Relaxed surfaces of TiO2 (C2/m)

Miller indices refer to the conventional cell with roughly a = 12.2 Å, b = 3.7 Å, c = 6.5 Å, beta = 107.0°. A slab's termination, or an adsorbate's site, needn't be the most stable one. Unless it was free, the lattice is the bulk crystal's, which may come from another functional.

A (001) slab (16 O and 8 Ti atoms), relaxed in r2SCAN+rVV10:
24
Lattice="3.7267 0 0 -1.8633 6.0822 0 0 0 25.6043" pbc="T T F"
O 0 0.013 7.348
O 0 3.841 7.531
O 1.863 2.227 7.591
Ti 0 1.764 7.888
Ti 1.863 4.319 7.883
O 0 1.63 9.692
O 1.863 4.448 9.653
Ti 0 1.829 11.461
O 0 3.832 11.539
Ti 1.863 4.31 11.474
O 1.863 2.199 11.85
O 0 0.007 11.985
O 1.863 4.16 13.619
O 0 1.967 13.754
O 1.863 0.335 14.065
Ti 1.863 2.338 14.143
Ti 1.863 5.938 14.131
O 1.863 2.536 15.912
O 1.863 5.801 15.951
Ti 1.863 2.402 17.716
Ti 1.863 5.929 17.722
O 0 1.94 18.013
O 1.863 0.325 18.074
O 1.863 4.153 18.256

A (001) slab (24 O and 12 Ti atoms), relaxed in r2SCAN+rVV10 with the first 16 atoms held:
36
Lattice="3.7267 0 0 -1.8633 6.0822 0 0 0 31.8651" pbc="T T F"
O 1.863 2.204 11.847
O 0 0.001 11.993
O 1.863 4.165 13.611
O 0 1.962 13.758
O 1.863 0.331 14.089
Ti 1.863 5.947 14.114
Ti 1.863 2.343 14.16
O 1.863 2.56 15.91
O 1.863 5.773 15.955
Ti 1.863 5.99 17.705
O 0 1.919 17.776
Ti 1.863 2.386 17.751
O 1.863 0.288 18.107
O 1.863 4.167 18.254
O 1.863 2.25 19.872
O 0 0.046 20.019
O 0 0.011 7.351
O 0 3.837 7.532
O 1.863 2.223 7.596
Ti 0 1.761 7.892
Ti 1.863 4.317 7.884
O 0 1.622 9.697
O 1.863 4.448 9.654
Ti 0 1.83 11.465
O 0 3.829 11.535
Ti 1.863 4.304 11.475
O 0 4.503 20.33
Ti 1.863 0.42 20.4
Ti 1.863 4.029 20.39
O 1.863 0.628 22.168
O 1.863 3.884 22.211
Ti 1.863 0.49 23.973
Ti 1.863 4.016 23.981
O 0 0.028 24.269
O 0 4.495 24.333
O 1.863 2.239 24.514
